Relaxed structures: R-3m KDyS2(10-14) on Pm-3m BaSnO3(110)

3 cells of KDyS2(10-14) on 4 of BaSnO3(110), with [20-2-1] along [001]; the film is strained by −3.3% and −4.4% in the plane and +1.7% along its normal. The learned potential PET-MAD placed the film on the substrate, for up to three pairs of terminations. DFT then relaxed up to 6 Å on each side of the interface, with the rest of the substrate held and the rest of the film rigid, and the same atoms of each slab alone.

The interface (28 Ba, 21 Dy, 21 K, 84 O, 42 S and 28 Sn atoms), relaxed in r2SCAN+rVV10:
224
Lattice="8.2465 0 0 0 11.6624 0 0 0 53.76" pbc="T T F"
O 2.063 4.471 6.598
O 6.186 4.471 6.598
O 2.063 10.302 6.598
O 6.186 10.302 6.598
Ba 0.001 5.684 7.606
Ba 4.124 5.684 7.606
Ba 0.001 11.515 7.606
Ba 4.124 11.515 7.606
O 0.001 2.621 7.75
O 4.124 2.621 7.75
Sn 2.063 2.974 7.847
Sn 6.186 2.974 7.847
O 0.001 8.452 7.75
O 4.124 8.452 7.75
Sn 2.063 8.805 7.847
Sn 6.186 8.805 7.847
O 2.062 1.304 9.046
O 6.185 1.304 9.046
O 2.062 7.136 9.046
O 6.185 7.136 9.046
O 2.058 4.23 9.418
O 6.181 4.23 9.418
O 2.058 10.061 9.418
O 6.181 10.061 9.418
O -0.001 0.017 10.677
O 4.123 0.017 10.677
Ba 4.121 2.889 10.728
Ba 8.244 2.889 10.728
O -0.001 5.848 10.677
Sn 2.061 5.826 10.681
O 4.123 5.848 10.677
Sn 6.184 5.826 10.681
Ba 4.121 8.72 10.728
Ba 8.244 8.72 10.728
Sn 2.061 11.657 10.681
Sn 6.184 11.657 10.681
O 2.062 1.458 12.15
O 6.185 1.458 12.15
O 2.062 4.373 12.15
O 6.185 4.373 12.15
O 2.062 7.289 12.15
O 6.185 7.289 12.15
O 2.062 10.205 12.15
O 6.185 10.205 12.15
Ba 0 0 13.608
Ba 4.123 0 13.608
O 0 2.916 13.608
Sn 2.062 2.916 13.608
O 4.123 2.916 13.608
Sn 6.185 2.916 13.608
Ba 0 5.831 13.608
Ba 4.123 5.831 13.608
O 0 8.747 13.608
Sn 2.062 8.747 13.608
O 4.123 8.747 13.608
Sn 6.185 8.747 13.608
O 2.062 1.458 15.066
O 6.185 1.458 15.066
O 2.062 4.373 15.066
O 6.185 4.373 15.066
O 2.062 7.289 15.066
O 6.185 7.289 15.066
O 2.062 10.205 15.066
O 6.185 10.205 15.066
O 0 0 16.524
Sn 2.062 0 16.524
O 4.123 0 16.524
Sn 6.185 0 16.524
Ba 0 2.916 16.524
Ba 4.123 2.916 16.524
O 0 5.831 16.524
Sn 2.062 5.831 16.524
O 4.123 5.831 16.524
Sn 6.185 5.831 16.524
Ba 0 8.747 16.524
Ba 4.123 8.747 16.524
O 2.062 1.458 17.981
O 6.185 1.458 17.981
O 2.062 4.373 17.981
O 6.185 4.373 17.981
O 2.062 7.289 17.981
O 6.185 7.289 17.981
O 2.062 10.205 17.981
O 6.185 10.205 17.981
Ba 0 0 19.439
Ba 4.123 0 19.439
O 0 2.916 19.439
Sn 2.062 2.916 19.439
O 4.123 2.916 19.439
Sn 6.185 2.916 19.439
Ba 0 5.831 19.439
Ba 4.123 5.831 19.439
O 0 8.747 19.439
Sn 2.062 8.747 19.439
O 4.123 8.747 19.439
Sn 6.185 8.747 19.439
O 2.062 1.458 20.897
O 6.185 1.458 20.897
O 2.062 4.373 20.897
O 6.185 4.373 20.897
O 2.062 7.289 20.897
O 6.185 7.289 20.897
O 2.062 10.205 20.897
O 6.185 10.205 20.897
O 0 0.035 22.347
Ba 0.003 2.908 22.288
Ba 4.13 2.917 22.292
O 0.002 5.894 22.345
Ba 0.015 8.719 22.33
Ba 4.112 8.718 22.347
Sn 2.061 11.646 22.349
O 4.123 11.648 22.34
Sn 2.064 5.845 22.392
O 4.125 5.84 22.351
Sn 6.186 5.841 22.38
Sn 6.186 11.646 22.352
O 6.256 4.247 23.596
O 6.226 10.044 23.611
O 1.995 4.326 23.738
O 2.018 10.104 23.683
O 2.095 1.287 23.94
O 6.153 1.286 23.975
O 2.082 7.164 24.021
O 6.17 7.101 24.092
O 4.126 2.847 25.045
O 8.244 2.66 25.137
Sn 2.069 2.885 25.127
Sn 6.186 2.968 25.12
O 4.102 8.607 25.211
Sn 2.058 8.843 25.241
Sn 6.194 8.815 25.2
O 0.028 8.468 25.305
Ba 4.156 11.567 25.396
Ba 8.219 11.609 25.413
Ba 0.032 5.661 25.507
Ba 4.104 5.661 25.635
O 6.23 4.39 26.44
O 6.234 10.318 26.418
O 2.007 10.378 26.526
O 2.004 4.085 26.649
S 3.883 1.271 28.192
Dy 2.141 3.314 28.724
S 3.962 8.939 28.739
Dy 2.144 10.863 28.713
K 6.245 3.267 28.81
S 3.979 5.248 28.839
S 0.299 1.244 28.886
K 6.209 10.927 28.918
K 6.265 7.12 29.026
S 0.295 5.259 29.123
S 0.297 8.97 29.175
Dy 2.212 7.118 29.34
S 2.171 3.211 31.574
S 2.189 10.996 31.582
K 4.454 1.278 31.703
Dy 0.359 1.265 31.778
Dy 0.305 5.121 31.897
S 2.181 7.1 31.911
Dy 0.315 9.088 31.906
K 4.462 9.072 31.931
K 4.46 5.124 31.951
S 6.731 3.187 32.08
S 6.728 7.102 32.125
S 6.726 11.017 32.097
S 0.412 1.267 34.642
S 0.412 5.154 34.642
S 0.412 9.041 34.642
K 2.682 3.217 34.86
Dy 6.807 3.215 34.86
K 2.682 7.104 34.86
Dy 6.807 7.103 34.86
K 2.682 10.992 34.86
Dy 6.807 10.99 34.86
S 4.952 1.281 35.08
S 4.952 5.168 35.08
S 4.952 9.056 35.08
S 6.87 3.21 37.625
S 6.87 7.098 37.625
S 6.87 10.985 37.625
K 0.893 1.273 37.843
Dy 5.018 1.272 37.844
K 0.893 5.161 37.843
Dy 5.018 5.159 37.844
K 0.893 9.048 37.843
Dy 5.018 9.046 37.844
S 3.163 3.224 38.063
S 3.163 7.112 38.063
S 3.163 10.999 38.063
S 5.081 1.267 40.608
S 5.081 5.154 40.608
S 5.081 9.041 40.608
Dy 3.229 3.215 40.827
K 7.351 3.217 40.826
Dy 3.229 7.103 40.827
K 7.351 7.104 40.826
Dy 3.229 10.99 40.827
K 7.351 10.992 40.826
S 1.375 1.281 41.046
S 1.375 5.168 41.046
S 1.375 9.056 41.046
S 3.284 3.219 43.606
S 3.284 7.107 43.606
S 3.284 10.994 43.606
Dy 1.461 1.274 43.823
Dy 1.461 5.161 43.823
Dy 1.461 9.049 43.823
K 5.521 1.276 43.854
S 7.813 3.22 43.929
K 5.521 5.164 43.854
S 7.813 7.107 43.929
K 5.521 9.051 43.854
S 7.813 10.995 43.929
S 1.408 1.276 46.592
Dy 7.756 3.22 46.586
S 1.408 5.164 46.592
Dy 7.756 7.107 46.586
S 1.408 9.051 46.592
Dy 7.756 10.994 46.586
S 6.031 1.276 47.039
S 6.031 5.164 47.039
S 6.031 9.051 47.039
K 3.704 3.221 47.089
K 3.704 7.108 47.089
K 3.704 10.995 47.089

The strained slab of R-3m KDyS2(10-14) alone (21 Dy, 21 K and 42 S atoms), relaxed in r2SCAN+rVV10:
84
Lattice="8.2465 0 0 0 11.6624 0 0 0 32" pbc="T T F"
S 3.989 1.263 6.817
K 6.327 3.208 6.751
S 3.989 5.15 6.817
K 6.325 7.095 6.768
S 3.988 9.038 6.816
K 6.326 10.981 6.761
S 0.373 1.263 7.278
Dy 2.267 3.206 7.29
S 0.374 5.15 7.278
Dy 2.267 7.094 7.289
S 0.374 9.038 7.279
Dy 2.267 10.982 7.29
S 2.219 3.206 9.922
S 2.22 7.094 9.922
S 2.219 10.982 9.922
Dy 0.323 1.262 10.043
K 4.514 1.265 10.015
Dy 0.325 5.15 10.043
K 4.514 5.149 10.015
Dy 0.325 9.037 10.042
K 4.514 9.038 10.014
S 6.753 3.207 10.254
S 6.753 7.094 10.254
S 6.753 10.981 10.254
S 0.419 1.258 12.809
S 0.419 5.146 12.809
S 0.419 9.033 12.809
K 2.689 3.209 13.028
Dy 6.814 3.207 13.028
K 2.689 7.096 13.028
Dy 6.814 7.094 13.028
K 2.689 10.983 13.028
Dy 6.814 10.982 13.028
S 4.96 1.272 13.248
S 4.96 5.16 13.248
S 4.96 9.047 13.248
S 6.877 3.202 15.793
S 6.877 7.09 15.793
S 6.877 10.977 15.793
K 0.9 1.265 16.011
Dy 5.026 1.263 16.012
K 0.9 5.152 16.011
Dy 5.026 5.151 16.012
K 0.9 9.04 16.011
Dy 5.026 9.038 16.012
S 3.171 3.216 16.231
S 3.171 7.104 16.231
S 3.171 10.991 16.231
S 5.088 1.258 18.776
S 5.088 5.146 18.776
S 5.088 9.033 18.776
Dy 3.237 3.207 18.995
K 7.358 3.209 18.994
Dy 3.237 7.094 18.995
K 7.358 7.096 18.994
Dy 3.237 10.982 18.995
K 7.358 10.983 18.994
S 1.382 1.272 19.214
S 1.382 5.16 19.214
S 1.382 9.047 19.214
S 3.291 3.211 21.774
S 3.291 7.098 21.774
S 3.291 10.986 21.774
Dy 1.468 1.265 21.991
K 5.529 1.268 22.022
Dy 1.468 5.153 21.991
K 5.529 5.155 22.022
Dy 1.468 9.04 21.991
K 5.529 9.043 22.022
S 7.821 3.211 22.097
S 7.821 7.099 22.097
S 7.821 10.986 22.097
S 1.415 1.268 24.76
Dy 7.763 3.211 24.753
S 1.415 5.155 24.76
Dy 7.763 7.099 24.753
S 1.415 9.043 24.76
Dy 7.763 10.986 24.753
S 6.038 1.268 25.207
S 6.038 5.156 25.207
S 6.038 9.043 25.207
K 3.711 3.212 25.257
K 3.711 7.1 25.257
K 3.711 10.987 25.257
